Relaxed structures: P-62m CaAgP(10-10) on Pm-3m BaZrO3(100)

3 cells of CaAgP(10-10) on 5 of BaZrO3(100), with [0001] along [010]; the film is strained by +0.5% and −0.2% in the plane and −0.1% along its normal. The learned potential PET-MAD placed the film on the substrate, for up to three pairs of terminations. DFT then relaxed up to 6 Å on each side of the interface, with the rest of the substrate held and the rest of the film rigid, and the same atoms of each slab alone.

The interface (36 Ag, 25 Ba, 36 Ca, 75 O, 36 P and 25 Zr atoms), relaxed in r2SCAN+rVV10:
233
Lattice="4.1947 0 0 0 20.9735 0 0 0 57.6" pbc="T T F"
O 2.089 2.092 6.816
O 2.089 6.287 6.816
O 2.089 10.481 6.816
O 2.089 14.676 6.816
O 2.089 18.871 6.816
Ba 0.007 0.002 6.966
Ba 0.007 4.197 6.966
Ba 0.007 8.392 6.966
Ba 0.007 12.586 6.966
Ba 0.007 16.781 6.966
Zr 2.098 2.097 8.857
O 4.193 2.091 8.883
O 2.095 4.192 8.883
Zr 2.098 6.291 8.857
O 4.193 6.285 8.883
O 2.095 8.387 8.883
Zr 2.098 10.486 8.857
O 4.193 10.48 8.883
O 2.095 12.582 8.883
Zr 2.098 14.681 8.857
O 4.193 14.675 8.883
O 2.095 16.776 8.883
Zr 2.098 18.876 8.857
O 4.193 18.869 8.883
O 2.095 20.971 8.883
Ba 0 -0.001 11.031
O 2.097 2.096 11.008
Ba 0 4.194 11.031
O 2.097 6.29 11.008
Ba 0 8.389 11.031
O 2.097 10.485 11.008
Ba 0 12.583 11.031
O 2.097 14.68 11.008
Ba 0 16.778 11.031
O 2.097 18.875 11.008
O 2.097 0 13.097
O 0 2.097 13.097
Zr 2.097 2.097 13.097
O 2.097 4.195 13.097
O 0 6.292 13.097
Zr 2.097 6.292 13.097
O 2.097 8.389 13.097
O 0 10.487 13.097
Zr 2.097 10.487 13.097
O 2.097 12.584 13.097
O 0 14.681 13.097
Zr 2.097 14.681 13.097
O 2.097 16.779 13.097
O 0 18.876 13.097
Zr 2.097 18.876 13.097
Ba 0 0 15.195
O 2.097 2.097 15.195
Ba 0 4.195 15.195
O 2.097 6.292 15.195
Ba 0 8.389 15.195
O 2.097 10.487 15.195
Ba 0 12.584 15.195
O 2.097 14.681 15.195
Ba 0 16.779 15.195
O 2.097 18.876 15.195
O 2.097 0 17.292
O 0 2.097 17.292
Zr 2.097 2.097 17.292
O 2.097 4.195 17.292
O 0 6.292 17.292
Zr 2.097 6.292 17.292
O 2.097 8.389 17.292
O 0 10.487 17.292
Zr 2.097 10.487 17.292
O 2.097 12.584 17.292
O 0 14.681 17.292
Zr 2.097 14.681 17.292
O 2.097 16.779 17.292
O 0 18.876 17.292
Zr 2.097 18.876 17.292
Ba 0 0 19.389
O 2.097 2.097 19.389
Ba 0 4.195 19.389
O 2.097 6.292 19.389
Ba 0 8.389 19.389
O 2.097 10.487 19.389
Ba 0 12.584 19.389
O 2.097 14.681 19.389
Ba 0 16.779 19.389
O 2.097 18.876 19.389
O 2.097 4.184 21.427
O 2.097 12.575 21.38
O 2.097 0.008 21.519
O 0 2.086 21.523
Zr 2.097 2.118 21.523
O 0 6.306 21.469
Zr 2.097 6.274 21.483
O 2.097 8.395 21.528
O 0 10.463 21.484
Zr 2.097 10.51 21.465
O 0 14.69 21.468
Zr 2.097 14.665 21.487
O 2.097 16.775 21.492
O 0 18.881 21.466
Zr 2.097 18.871 21.457
Ba 0 8.397 23.48
Ba 0 0.081 23.564
Ba 0 4.214 23.648
O 2.097 6.109 23.558
O 2.097 10.695 23.598
Ba 0 12.629 23.58
O 2.097 14.528 23.559
Ba 0 16.654 23.561
O 2.098 18.862 23.559
O 2.097 2.186 23.679
O 2.097 8.443 25.121
O 2.097 16.731 25.365
O 0 6.213 25.547
O 0 14.466 25.549
Zr 2.097 18.767 25.515
Zr 2.097 6.506 25.622
Zr 2.097 10.459 25.601
O 2.097 20.849 25.601
O 0 1.966 25.691
Zr 2.097 14.727 25.748
O 0 18.909 25.733
O 0 10.615 25.753
Zr 2.097 2.195 25.856
O 2.097 12.51 25.94
O 2.097 4.261 26.104
Ca 0 20.851 27.027
Ca 0 12.701 27.311
Ca 0 5.167 27.653
P 2.097 7.339 28.175
P 2.097 1.133 28.341
P 2.098 14.659 28.33
Ag 2.097 9.947 28.777
Ag 2.098 17.187 28.8
Ag 2.097 3.385 29.152
Ag 2.098 19.922 29.808
P 0 11.103 29.989
P 0 18.306 29.998
Ca 0 8.144 30.094
Ag 2.098 12.824 30.108
Ca 0 15.313 30.147
Ca 0 1.346 30.289
Ag 2.097 5.932 30.304
P 0 4.258 30.417
Ag 2.098 10.293 31.698
Ag 2.097 17.334 31.724
Ag 2.098 3.315 31.916
P 2.097 0.684 32.244
P 2.097 7.713 32.234
P 2.097 14.664 32.212
Ca 0 12.615 32.63
Ca 0 19.624 32.617
Ca 0 5.696 32.8
Ca 0 2.147 33.767
Ca 0 9.138 33.767
Ca 0 16.129 33.767
P 2.098 4.19 34.255
P 2.098 11.181 34.255
P 2.098 18.172 34.255
Ag 2.096 6.808 34.752
Ag 2.096 13.799 34.752
Ag 2.096 20.79 34.752
P 0 0.693 36.271
Ag 2.096 2.436 36.27
Ca 0 4.777 36.272
P 0 7.684 36.271
Ag 2.096 9.427 36.27
Ca 0 11.768 36.272
P 0 14.675 36.271
Ag 2.096 16.419 36.27
Ca 0 18.759 36.272
Ag 2.098 6.81 37.79
Ag 2.098 13.801 37.79
Ag 2.098 20.793 37.79
P 2.098 4.192 38.29
P 2.098 11.183 38.29
P 2.098 18.174 38.29
Ca 0 2.146 38.775
Ca 0 9.137 38.775
Ca 0 16.128 38.775
Ca 0 5.643 39.826
Ca 0 12.634 39.826
Ca 0 19.625 39.826
P 2.098 0.694 40.314
P 2.098 7.686 40.314
P 2.098 14.677 40.314
Ag 2.096 3.313 40.812
Ag 2.096 10.304 40.812
Ag 2.096 17.295 40.812
Ca 0 1.282 42.331
P 0 4.188 42.33
Ag 2.096 5.932 42.33
Ca 0 8.273 42.331
P 0 11.179 42.33
Ag 2.096 12.923 42.33
Ca 0 15.264 42.331
P 0 18.171 42.33
Ag 2.096 19.914 42.33
Ag 2.098 3.315 43.849
Ag 2.098 10.306 43.849
Ag 2.098 17.297 43.849
P 2.098 0.696 44.349
P 2.098 7.687 44.349
P 2.098 14.678 44.349
Ca 0 5.641 44.835
Ca 0 12.632 44.835
Ca 0 19.623 44.835
Ca 0 2.147 45.885
Ca 0 9.138 45.885
Ca 0 16.129 45.885
P 2.096 4.187 46.339
P 2.096 11.178 46.339
P 2.096 18.17 46.339
Ag 2.096 6.808 46.835
Ag 2.096 13.799 46.835
Ag 2.096 20.791 46.835
Ag 2.092 2.42 48.348
Ag 2.092 9.411 48.348
Ag 2.092 16.402 48.348
P 0 0.699 48.442
Ca 4.192 4.762 48.422
P 0 7.69 48.442
Ca 4.192 11.753 48.422
P 0 14.682 48.442
Ca 4.192 18.744 48.422
Ag 2.095 6.575 49.728
Ag 2.095 13.566 49.728
Ag 2.095 20.557 49.728
P 2.093 4.102 50.373
P 2.093 11.094 50.373
P 2.093 18.085 50.373
Ca 4.191 2.364 50.823
Ca 4.191 9.355 50.823
Ca 4.191 16.346 50.823

The strained slab of P-62m CaAgP(10-10) alone (36 Ag, 36 Ca and 36 P atoms), relaxed in r2SCAN+rVV10:
108
Lattice="4.1947 0 0 0 20.9735 0 0 0 38.4" pbc="T T F"
Ca 0.001 5.869 7.661
Ca 0.001 12.857 7.662
Ca 0 19.85 7.661
P 2.097 0.605 8.118
P 2.098 7.597 8.118
P 2.098 14.586 8.118
Ag 2.097 3.088 8.776
Ag 2.099 10.081 8.777
Ag 2.098 17.07 8.776
P 0.001 4.203 10.027
P 0.002 11.194 10.028
P 0.001 18.185 10.027
Ca 0 1.281 10.079
Ag 2.098 5.916 10.129
Ca 0.001 8.272 10.079
Ag 2.098 12.907 10.13
Ca 0.001 15.263 10.079
Ag 2.097 19.898 10.13
Ag 2.097 3.329 11.665
Ag 2.097 10.32 11.666
Ag 2.099 17.312 11.665
P 2.099 0.695 12.15
P 2.099 7.686 12.15
P 2.099 14.677 12.15
Ca 0.002 5.639 12.598
Ca 0.002 12.631 12.598
Ca 0.001 19.622 12.598
Ca 0.002 2.138 13.662
Ca 0.002 9.129 13.662
Ca 0.002 16.12 13.662
P 2.1 4.181 14.15
P 2.1 11.172 14.15
P 2.1 18.163 14.15
Ag 2.099 6.799 14.648
Ag 2.099 13.79 14.648
Ag 2.099 20.781 14.648
P 0.002 0.683 16.167
Ag 2.098 2.427 16.166
Ca 0.002 4.768 16.168
P 0.002 7.675 16.167
Ag 2.098 9.418 16.166
Ca 0.002 11.759 16.168
P 0.002 14.666 16.167
Ag 2.098 16.409 16.166
Ca 0.002 18.75 16.168
Ag 2.1 6.801 17.686
Ag 2.1 13.792 17.686
Ag 2.1 20.783 17.686
P 2.1 4.182 18.186
P 2.1 11.174 18.186
P 2.1 18.165 18.186
Ca 0.002 2.136 18.671
Ca 0.002 9.128 18.671
Ca 0.002 16.119 18.671
Ca 0.002 5.633 19.722
Ca 0.002 12.625 19.722
Ca 0.002 19.616 19.722
P 2.1 0.685 20.21
P 2.1 7.676 20.21
P 2.1 14.668 20.21
Ag 2.099 3.303 20.707
Ag 2.099 10.294 20.707
Ag 2.099 17.286 20.707
Ca 0.002 1.272 22.227
P 0.002 4.179 22.226
Ag 2.098 5.923 22.225
Ca 0.002 8.264 22.227
P 0.002 11.17 22.226
Ag 2.098 12.914 22.225
Ca 0.002 15.255 22.227
P 0.002 18.161 22.226
Ag 2.098 19.905 22.225
Ag 2.1 3.305 23.745
Ag 2.1 10.296 23.745
Ag 2.1 17.288 23.745
P 2.1 0.687 24.245
P 2.1 7.678 24.245
P 2.1 14.669 24.245
Ca 0.002 5.632 24.731
Ca 0.002 12.623 24.731
Ca 0.002 19.614 24.731
Ca 0.002 2.138 25.781
Ca 0.002 9.129 25.781
Ca 0.002 16.12 25.781
P 2.098 4.178 26.235
P 2.098 11.169 26.235
P 2.098 18.16 26.235
Ag 2.098 6.799 26.731
Ag 2.098 13.79 26.731
Ag 2.098 20.781 26.731
Ag 2.094 2.411 28.244
Ag 2.094 9.402 28.244
Ag 2.094 16.393 28.244
P 0.002 0.69 28.338
Ca 4.194 4.753 28.318
P 0.002 7.681 28.338
Ca 4.194 11.744 28.318
P 0.002 14.672 28.338
Ca 4.194 18.735 28.318
Ag 2.097 6.566 29.624
Ag 2.097 13.557 29.624
Ag 2.097 20.548 29.624
P 2.095 4.093 30.269
P 2.095 11.084 30.269
P 2.095 18.076 30.269
Ca 4.193 2.354 30.719
Ca 4.193 9.345 30.719
Ca 4.193 16.337 30.719

The interface (36 Ag, 25 Ba, 36 Ca, 75 O, 36 P and 25 Zr atoms), relaxed in r2SCAN+rVV10:
233
Lattice="4.1947 0 0 0 20.9735 0 0 0 57.6" pbc="T T F"
O 2.089 2.092 6.938
O 2.089 6.287 6.938
O 2.089 10.481 6.938
O 2.089 14.676 6.938
O 2.089 18.871 6.938
Ba 0.007 0.002 7.088
Ba 0.007 4.197 7.088
Ba 0.007 8.392 7.088
Ba 0.007 12.586 7.088
Ba 0.007 16.781 7.088
Zr 2.098 2.097 8.98
O 4.193 2.091 9.005
O 2.095 4.192 9.005
Zr 2.098 6.291 8.98
O 4.193 6.285 9.005
O 2.095 8.387 9.005
Zr 2.098 10.486 8.98
O 4.193 10.48 9.005
O 2.095 12.582 9.005
Zr 2.098 14.681 8.98
O 4.193 14.675 9.005
O 2.095 16.776 9.005
Zr 2.098 18.876 8.98
O 4.193 18.869 9.005
O 2.095 20.971 9.005
O 2.097 2.096 11.13
O 2.097 6.29 11.13
O 2.097 10.485 11.13
O 2.097 14.68 11.13
O 2.097 18.875 11.13
Ba 0 -0.001 11.153
Ba 0 4.194 11.153
Ba 0 8.389 11.153
Ba 0 12.583 11.153
Ba 0 16.778 11.153
O 2.097 0 13.22
O 0 2.097 13.22
Zr 2.097 2.097 13.22
O 2.097 4.195 13.22
O 0 6.292 13.22
Zr 2.097 6.292 13.22
O 2.097 8.389 13.22
O 0 10.487 13.22
Zr 2.097 10.487 13.22
O 2.097 12.584 13.22
O 0 14.681 13.22
Zr 2.097 14.681 13.22
O 2.097 16.779 13.22
O 0 18.876 13.22
Zr 2.097 18.876 13.22
Ba 0 0 15.317
O 2.097 2.097 15.317
Ba 0 4.195 15.317
O 2.097 6.292 15.317
Ba 0 8.389 15.317
O 2.097 10.487 15.317
Ba 0 12.584 15.317
O 2.097 14.681 15.317
Ba 0 16.779 15.317
O 2.097 18.876 15.317
O 2.097 0 17.415
O 0 2.097 17.415
Zr 2.097 2.097 17.415
O 2.097 4.195 17.415
O 0 6.292 17.415
Zr 2.097 6.292 17.415
O 2.097 8.389 17.415
O 0 10.487 17.415
Zr 2.097 10.487 17.415
O 2.097 12.584 17.415
O 0 14.681 17.415
Zr 2.097 14.681 17.415
O 2.097 16.779 17.415
O 0 18.876 17.415
Zr 2.097 18.876 17.415
Ba 0 0 19.512
O 2.097 2.097 19.512
Ba 0 4.195 19.512
O 2.097 6.292 19.512
Ba 0 8.389 19.512
O 2.097 10.487 19.512
Ba 0 12.584 19.512
O 2.097 14.681 19.512
Ba 0 16.779 19.512
O 2.097 18.876 19.512
O 2.098 12.573 21.538
O 2.098 20.968 21.498
O 0 2.107 21.596
Zr 2.098 2.073 21.613
O 2.098 4.193 21.627
O 0 6.29 21.596
Zr 2.098 6.287 21.578
O 2.098 8.394 21.634
O 0 10.457 21.632
Zr 2.098 10.519 21.631
O 0 14.695 21.582
Zr 2.097 14.661 21.605
O 2.097 16.79 21.632
O 0 18.875 21.611
Zr 2.097 18.899 21.594
Ba 0 8.463 23.643
Ba 4.194 16.762 23.576
Ba 0.001 0.036 23.699
O 2.099 1.934 23.689
Ba 0 4.053 23.665
O 2.098 6.325 23.692
O 2.098 14.498 23.673
O 2.098 19.119 23.741
O 2.098 10.556 23.784
Ba 0 12.675 23.837
O 2.097 16.85 25.136
O 2.097 4.138 25.425
Zr 2.098 6.162 25.639
O 0.001 14.764 25.577
O 0.001 1.861 25.718
Zr 2.096 14.941 25.746
Zr 2.098 18.805 25.747
O 2.098 8.243 25.814
O 0.001 10.296 25.75
Zr 2.098 2.144 25.898
O 0 6.303 25.898
Zr 2.098 10.609 25.899
O 0 18.977 25.933
O 2.099 12.648 26.119
O 2.098 20.872 26.123
Ca 0 8.307 27.098
Ca 0 0.07 27.384
P 2.105 16.159 28.26
Ag 0.013 17.89 28.373
P 2.106 2.326 28.474
Ag 0.013 4.084 28.497
P 2.102 9.802 28.503
Ca 2.105 13.238 28.466
Ag 0.005 11.072 28.846
Ag 0.008 15.481 29.778
Ag 0.011 1.589 29.94
Ag 0.02 8.52 30.029
P 0.012 5.998 30.224
P 0.01 19.886 30.168
P 0.009 13.007 30.44
Ca 2.108 17.916 30.66
Ca 2.109 3.998 30.772
Ca 2.107 10.968 31.1
Ca 2.108 0.368 31.731
Ca 2.111 7.322 31.811
Ca 2.107 14.49 31.887
P 0.01 16.466 32.329
P 0.011 2.47 32.364
P 0.011 9.462 32.421
Ag 0.012 5.078 32.838
Ag 0.011 19.063 32.79
Ag 0.01 12.122 32.962
Ag 0.01 0.723 34.361
Ca 2.109 3.064 34.362
P 2.108 5.97 34.361
Ag 0.01 7.714 34.361
Ca 2.109 10.055 34.362
P 2.108 12.962 34.361
Ag 0.01 14.705 34.361
Ca 2.109 17.046 34.362
P 2.108 19.953 34.361
Ag 0.012 5.097 35.88
Ag 0.012 12.088 35.88
Ag 0.012 19.079 35.88
P 0.012 2.478 36.381
P 0.012 9.469 36.381
P 0.012 16.46 36.381
Ca 2.109 0.432 36.866
Ca 2.109 7.423 36.866
Ca 2.109 14.414 36.866
Ca 2.109 3.929 37.916
Ca 2.109 10.92 37.916
Ca 2.109 17.912 37.916
P 0.011 5.972 38.404
P 0.011 12.963 38.404
P 0.011 19.954 38.404
Ag 0.01 1.599 38.902
Ag 0.01 8.59 38.902
Ag 0.01 15.581 38.902
P 2.108 2.475 40.421
Ag 0.01 4.218 40.42
Ca 2.109 6.559 40.422
P 2.108 9.466 40.421
Ag 0.01 11.209 40.42
Ca 2.109 13.55 40.422
P 2.108 16.457 40.421
Ag 0.01 18.201 40.42
Ca 2.109 20.542 40.422
Ag 0.012 1.601 41.94
Ag 0.012 8.592 41.94
Ag 0.012 15.584 41.94
P 0.012 5.974 42.44
P 0.012 12.965 42.44
P 0.012 19.956 42.44
Ca 2.109 3.928 42.925
Ca 2.109 10.919 42.925
Ca 2.109 17.91 42.925
Ca 2.109 0.434 43.976
Ca 2.109 7.425 43.976
Ca 2.109 14.416 43.976
P 0.011 2.477 44.464
P 0.011 9.468 44.464
P 0.011 16.459 44.464
Ag 0.01 5.095 44.961
Ag 0.01 12.086 44.961
Ag 0.01 19.077 44.961
P 2.11 5.947 46.399
P 2.11 12.938 46.399
P 2.11 19.929 46.399
Ag 0.01 0.721 46.463
Ca 2.107 3.07 46.498
Ag 0.01 7.713 46.463
Ca 2.107 10.061 46.498
Ag 0.01 14.704 46.463
Ca 2.107 17.053 46.498
Ag 0.008 5.063 47.962
Ag 0.008 12.054 47.962
Ag 0.008 19.046 47.962
P 0.011 2.5 48.507
P 0.011 9.491 48.507
P 0.011 16.483 48.507
Ca 2.107 0.268 48.913
Ca 2.107 7.259 48.913
Ca 2.107 14.25 48.913
Ca 2.107 3.99 50.189
Ca 2.107 10.981 50.189
Ca 2.107 17.972 50.189
P 0.006 5.829 50.453
P 0.006 12.82 50.453
P 0.006 19.811 50.453
Ag 0.009 1.274 50.713
Ag 0.009 8.265 50.713
Ag 0.009 15.256 50.713

The strained slab of P-62m CaAgP(10-10) alone (36 Ag, 36 Ca and 36 P atoms), relaxed in r2SCAN+rVV10:
108
Lattice="4.1947 0 0 0 20.9735 0 0 0 35.84" pbc="T T F"
P 2.109 2.419 6.746
Ca 2.108 6.615 6.729
P 2.109 9.41 6.746
Ca 2.108 13.606 6.729
P 2.109 16.402 6.746
Ca 2.108 20.597 6.729
Ag 0.012 3.97 6.905
Ag 0.012 10.961 6.905
Ag 0.012 17.952 6.905
Ag 0.011 1.538 8.215
Ag 0.011 8.53 8.215
Ag 0.011 15.521 8.215
P 0.011 5.97 8.612
P 0.011 12.961 8.612
P 0.011 19.952 8.612
Ca 2.109 3.877 9.199
Ca 2.109 10.868 9.199
Ca 2.109 17.859 9.199
Ca 2.108 0.429 10.228
Ca 2.108 7.421 10.228
Ca 2.108 14.412 10.228
P 0.011 2.458 10.759
P 0.011 9.45 10.759
P 0.011 16.441 10.759
Ag 0.011 5.071 11.239
Ag 0.011 12.062 11.239
Ag 0.011 19.053 11.239
Ag 0.011 0.712 12.74
Ca 2.109 3.053 12.742
P 2.109 5.96 12.741
Ag 0.011 7.703 12.74
Ca 2.109 10.044 12.742
P 2.109 12.951 12.741
Ag 0.011 14.694 12.74
Ca 2.109 17.035 12.742
P 2.109 19.942 12.741
Ag 0.013 5.086 14.26
Ag 0.013 12.077 14.26
Ag 0.013 19.068 14.26
P 0.012 2.467 14.76
P 0.012 9.459 14.76
P 0.012 16.45 14.76
Ca 2.11 0.421 15.246
Ca 2.11 7.412 15.246
Ca 2.11 14.403 15.246
Ca 2.109 3.918 16.296
Ca 2.109 10.909 16.296
Ca 2.109 17.901 16.296
P 0.012 5.961 16.784
P 0.012 12.952 16.784
P 0.012 19.944 16.784
Ag 0.011 1.588 17.282
Ag 0.011 8.579 17.282
Ag 0.011 15.571 17.282
P 2.109 2.464 18.8
Ag 0.011 4.207 18.8
Ca 2.109 6.548 18.802
P 2.109 9.455 18.8
Ag 0.011 11.198 18.8
Ca 2.109 13.54 18.802
P 2.109 16.446 18.8
Ag 0.011 18.19 18.8
Ca 2.109 20.531 18.802
Ag 0.013 1.59 20.32
Ag 0.013 8.581 20.32
Ag 0.013 15.573 20.32
P 0.012 5.963 20.82
P 0.012 12.954 20.82
P 0.012 19.945 20.82
Ca 2.11 3.917 21.305
Ca 2.11 10.908 21.305
Ca 2.11 17.899 21.305
Ca 2.109 0.423 22.356
Ca 2.109 7.414 22.356
Ca 2.109 14.405 22.356
P 0.012 2.466 22.843
P 0.012 9.457 22.843
P 0.012 16.448 22.843
Ag 0.011 5.084 23.341
Ag 0.011 12.075 23.341
Ag 0.011 19.066 23.341
Ag 0.01 0.711 24.843
P 2.111 5.936 24.779
Ag 0.01 7.702 24.843
P 2.111 12.927 24.779
Ag 0.01 14.693 24.843
P 2.111 19.919 24.779
Ca 2.108 3.059 24.878
Ca 2.108 10.051 24.878
Ca 2.108 17.042 24.878
Ag 0.009 5.052 26.342
Ag 0.009 12.043 26.342
Ag 0.009 19.035 26.342
P 0.012 2.489 26.887
P 0.012 9.48 26.887
P 0.012 16.472 26.887
Ca 2.107 0.257 27.293
Ca 2.107 7.248 27.293
Ca 2.107 14.239 27.293
Ca 2.107 3.979 28.569
Ca 2.107 10.97 28.569
Ca 2.107 17.961 28.569
P 0.007 5.818 28.832
P 0.007 12.809 28.832
P 0.007 19.801 28.832
Ag 0.01 1.263 29.092
Ag 0.01 8.254 29.092
Ag 0.01 15.246 29.092

The interface (36 Ag, 25 Ba, 36 Ca, 75 O, 36 P and 25 Zr atoms), relaxed in r2SCAN+rVV10:
233
Lattice="4.1947 0 0 0 20.9735 0 0 0 57.6" pbc="T T F"
O 2.089 2.092 7.038
O 2.089 6.287 7.038
O 2.089 10.481 7.038
O 2.089 14.676 7.038
O 2.089 18.871 7.038
Ba 0.007 0.002 7.188
Ba 0.007 4.197 7.188
Ba 0.007 8.392 7.188
Ba 0.007 12.586 7.188
Ba 0.007 16.781 7.188
Zr 2.098 2.097 9.079
O 4.193 2.091 9.105
O 2.095 4.192 9.105
Zr 2.098 6.291 9.079
O 4.193 6.285 9.105
O 2.095 8.387 9.105
Zr 2.098 10.486 9.079
O 4.193 10.48 9.105
O 2.095 12.582 9.105
Zr 2.098 14.681 9.079
O 4.193 14.675 9.105
O 2.095 16.776 9.105
Zr 2.098 18.876 9.079
O 4.193 18.869 9.105
O 2.095 20.971 9.105
O 2.097 2.096 11.23
O 2.097 6.29 11.23
O 2.097 10.485 11.23
O 2.097 14.68 11.23
O 2.097 18.875 11.23
Ba 0 -0.001 11.253
Ba 0 4.194 11.253
Ba 0 8.389 11.253
Ba 0 12.583 11.253
Ba 0 16.778 11.253
O 2.097 0 13.319
O 0 2.097 13.319
Zr 2.097 2.097 13.319
O 2.097 4.195 13.319
O 0 6.292 13.319
Zr 2.097 6.292 13.319
O 2.097 8.389 13.319
O 0 10.487 13.319
Zr 2.097 10.487 13.319
O 2.097 12.584 13.319
O 0 14.681 13.319
Zr 2.097 14.681 13.319
O 2.097 16.779 13.319
O 0 18.876 13.319
Zr 2.097 18.876 13.319
Ba 0 0 15.417
O 2.097 2.097 15.417
Ba 0 4.195 15.417
O 2.097 6.292 15.417
Ba 0 8.389 15.417
O 2.097 10.487 15.417
Ba 0 12.584 15.417
O 2.097 14.681 15.417
Ba 0 16.779 15.417
O 2.097 18.876 15.417
O 2.097 0 17.514
O 0 2.097 17.514
Zr 2.097 2.097 17.514
O 2.097 4.195 17.514
O 0 6.292 17.514
Zr 2.097 6.292 17.514
O 2.097 8.389 17.514
O 0 10.487 17.514
Zr 2.097 10.487 17.514
O 2.097 12.584 17.514
O 0 14.681 17.514
Zr 2.097 14.681 17.514
O 2.097 16.779 17.514
O 0 18.876 17.514
Zr 2.097 18.876 17.514
Ba 0 0 19.611
O 2.097 2.097 19.611
Ba 0 4.195 19.611
O 2.097 6.292 19.611
Ba 0 8.389 19.611
O 2.097 10.487 19.611
Ba 0 12.584 19.611
O 2.097 14.681 19.611
Ba 0 16.779 19.611
O 2.097 18.876 19.611
O 2.098 16.793 21.608
O 0 2.078 21.701
Zr 2.098 2.103 21.677
O 2.098 4.197 21.651
O 0 6.295 21.728
Zr 2.098 6.293 21.713
O 2.098 8.374 21.667
O 0 10.458 21.713
Zr 2.098 10.476 21.687
O 2.098 12.569 21.714
O 0 14.664 21.669
Zr 2.098 14.714 21.707
Zr 2.098 18.836 21.723
O 0 18.917 21.736
O 2.098 0.002 21.756
Ba 0.001 12.675 23.694
Ba 0 20.921 23.732
O 2.098 2.279 23.787
Ba 0 4.25 23.796
O 2.098 6.272 23.832
Ba 0 8.322 23.82
O 2.098 10.306 23.812
O 2.097 14.826 23.766
O 2.098 18.738 23.877
Ba 0.001 16.713 24.005
O 2.098 12.544 25.301
O 2.098 20.968 25.417
O 0 14.595 25.673
Zr 2.098 2.023 25.759
O 0 6.11 25.826
O 2.098 8.453 25.824
Zr 2.098 10.603 25.783
O 0 2.245 25.949
Zr 2.099 14.516 25.876
Zr 2.098 18.942 25.937
Zr 2.098 6.351 25.988
O 2.097 16.732 26.006
O 2.098 4.153 26.094
O 0 18.782 26.19
O 0 10.688 26.252
Ca 0 4.332 27.499
Ag 2.098 8.76 28.088
Ag 2.097 16.293 28.154
Ag 2.097 1.824 28.55
Ca 0 11.52 28.515
P 2.097 13.589 28.47
P 2.097 20.38 28.513
P 2.098 6.264 28.602
Ca 0 18.544 28.652
Ca 0 7.665 29.989
Ca 0 14.858 29.988
Ca 0 0.807 30.174
P 2.098 9.945 30.252
P 2.097 16.977 30.475
P 2.097 2.965 30.622
Ag 2.098 12.518 30.866
Ag 2.097 5.474 30.986
Ag 2.097 19.497 30.977
Ca 0 10.528 32.363
Ca 0 3.61 32.458
P 0 6.47 32.531
Ag 2.098 8.191 32.466
P 0 13.411 32.462
Ag 2.097 15.154 32.488
Ca 0 17.521 32.461
Ag 2.097 1.187 32.57
P 0 20.37 32.558
Ag 2.098 5.566 33.986
Ag 2.098 12.557 33.986
Ag 2.098 19.548 33.986
P 2.097 2.947 34.486
P 2.097 9.938 34.486
P 2.097 16.93 34.486
Ca 0 0.901 34.971
Ca 0 7.892 34.971
Ca 0 14.884 34.971
Ca 0 4.398 36.022
Ca 0 11.389 36.022
Ca 0 18.381 36.022
P 2.097 6.441 36.51
P 2.097 13.432 36.51
P 2.097 20.424 36.51
Ag 2.096 2.068 37.007
Ag 2.096 9.059 37.007
Ag 2.096 16.05 37.007
Ca 0 0.037 38.527
P 4.194 2.944 38.526
Ag 2.096 4.687 38.525
Ca 0 7.028 38.527
P 4.194 9.935 38.526
Ag 2.096 11.679 38.525
Ca 0 14.02 38.527
P 4.194 16.926 38.526
Ag 2.096 18.67 38.525
Ag 2.098 2.07 40.045
Ag 2.098 9.061 40.045
Ag 2.098 16.053 40.045
P 2.097 6.443 40.545
P 2.097 13.434 40.545
P 2.097 20.425 40.545
Ca 0 4.397 41.03
Ca 0 11.388 41.03
Ca 0 18.379 41.03
Ca 0 0.903 42.081
Ca 0 7.894 42.081
Ca 0 14.885 42.081
P 2.097 2.946 42.569
P 2.097 9.937 42.569
P 2.097 16.928 42.569
Ag 2.096 5.564 43.067
Ag 2.096 12.555 43.067
Ag 2.096 19.546 43.067
Ag 2.096 1.192 44.584
Ca 0 3.533 44.586
P 4.194 6.439 44.585
Ag 2.096 8.183 44.584
Ca 0 10.524 44.586
P 4.194 13.431 44.585
Ag 2.096 15.174 44.584
Ca 0 17.515 44.586
P 4.194 20.422 44.585
Ag 2.098 5.566 46.104
Ag 2.098 12.557 46.104
Ag 2.098 19.548 46.104
P 2.096 2.942 46.572
P 2.096 9.933 46.572
P 2.096 16.924 46.572
Ca 4.194 0.917 47.088
Ca 4.194 7.908 47.088
Ca 4.194 14.9 47.088
Ca 4.194 4.354 48.102
Ca 4.194 11.346 48.102
Ca 4.194 18.337 48.102
P 2.095 6.452 48.717
P 2.095 13.443 48.717
P 2.095 20.434 48.717
Ag 2.094 2.035 49.113
Ag 2.094 9.026 49.113
Ag 2.094 16.017 49.113
Ag 2.098 4.482 50.43
Ag 2.098 11.473 50.43
Ag 2.098 18.464 50.43
Ca 4.19 0.118 50.581
P 0.002 2.933 50.586
Ca 4.19 7.11 50.581
P 0.002 9.925 50.586
Ca 4.19 14.101 50.581
P 0.002 16.916 50.586
